Relaxed crystal structures

Sb2Te (P-3m1), relaxed in r2SCAN+rVV10:
{"group": "P-3m1", "cell": {"a": 4.386, "c": 10.815}, "sites": [["Sb", "2d", "1/3", "2/3", 0.0818], ["Sb", "2c", 0, 0, 0.2405], ["Te", "2d", "1/3", "2/3", 0.5947]]}

ZrTeS (P-3m1), relaxed in r2SCAN+rVV10:
{"group": "P-3m1", "cell": {"a": 3.802, "c": 12.753}, "sites": [["Zr", "1a", 0, 0, 0], ["Zr", "1b", 0, 0, 0.5], ["Te", "2d", "1/3", "2/3", 0.1456], ["S", "2d", "1/3", "2/3", 0.6088]]}

ScNbTe4 (P-3m1), relaxed in r2SCAN+rVV10:
{"group": "P-3m1", "cell": {"a": 3.809, "c": 13.433}, "sites": [["Sc", "1a", 0, 0, 0], ["Nb", "1b", 0, 0, 0.5], ["Te", "2d", "1/3", "2/3", 0.1369], ["Te", "2d", "1/3", "2/3", 0.6318]]}

ZrTeSe (P-3m1), relaxed in r2SCAN+rVV10:
{"group": "P-3m1", "cell": {"a": 3.87, "c": 13.015}, "sites": [["Zr", "1a", 0, 0, 0], ["Zr", "1b", 0, 0, 0.5], ["Te", "2d", "1/3", "2/3", 0.1404], ["Se", "2d", "1/3", "2/3", 0.618]]}
